ZnAt2 (P-3m1)

ZnAt2 was derived from CdAt2 (P-3m1; itself a constructed crystal) by replacing Cd by Zn.

The geometry is from HSE06+D3 (VASP, 450 eV cutoff) under symmetry constraints. Values from r2SCAN+D3(BJ) (our DFT code) and the machine-learned potential PET-MAD-S 1.6+D3(BJ) follow a separate relaxation.

Computing times, on virtual CPUs of a shared AMD EPYC server
Method | k-points | One run
HSE06+D3 (VASP) | 4×4×3 | not given
r2SCAN+D3(BJ) (our DFT code) | 7×7×4 | 30 s on 1 CPU
r2SCAN+rVV10 (our DFT code) | 7×7×4 | 20 s on 1 CPU
DD-r2SCANH (VASP) | 4×4×2 | not given
PET-MAD-S 1.6+D3(BJ) | n/a | under 1 s on 1 CPU
One run is the wall time to compute the 3-atom cell from scratch, at fixed geometry with those k-points, plus any analysis of its bands, orbitals and charges, which differs between methods. One run of DD-r2SCANH (VASP) leaves out the run for its permittivity. Semilocal runs correct the energies, forces and stresses of HSE06+D3 (VASP) for a coarse k-mesh, and a single run's time leaves them out.

Spin-orbit coupling splits the 6p bands of At by 2 eV or more, so the gaps, masses and densities of states of a method without it are rough. HSE06+D3 (VASP): In tests on layered crystals, this functional mostly had a layer's own lattice within 1%, but put the layers 2 to 3% too far apart. The HSE06+D3 k-mesh is coarse, which can put its gap about 0.05 eV off.

The crystal is trigonal (P-3m1). Its primitive cell in extended XYZ format, in Å:
3
Lattice="2.0832 -3.6082 0 2.0832 3.6082 0 0 0 7.0979" pbc="T T T"
Zn 0 0 0
At 2.083 -1.203 1.682
At 2.083 1.203 5.416

At 0 K, HSE06+D3 finds no imaginary vibration at the zone centre, though BEEF-vdW in the program VASP finds almost no stiffness against one strain.

Property | HSE06+D3 | r2SCAN+D3(BJ) | PET-MAD-S 1.6+D3(BJ)
Band gap (eV) | 2.18 | 1.69 | n/a
Formation energy (eV/atom) | n/a | −0.630 | −0.617
Volume per atom (Å³) | 35.57 | 34.91 | 33.34
Bulk modulus (GPa) | n/a | n/a | 24
Harmonic-mean electron mass (m_e) | n/a | 0.376 | n/a

In HSE06+D3 the gap is indirect; the conduction edge is mainly Zn s, At s and At p. rVV10 in our DFT code disagrees on the harmonic-mean electron mass, giving 0.081 m_e. All-electron LDA (VWN) in the program FLEUR disagrees on the harmonic-mean electron mass, giving 0.098 m_e.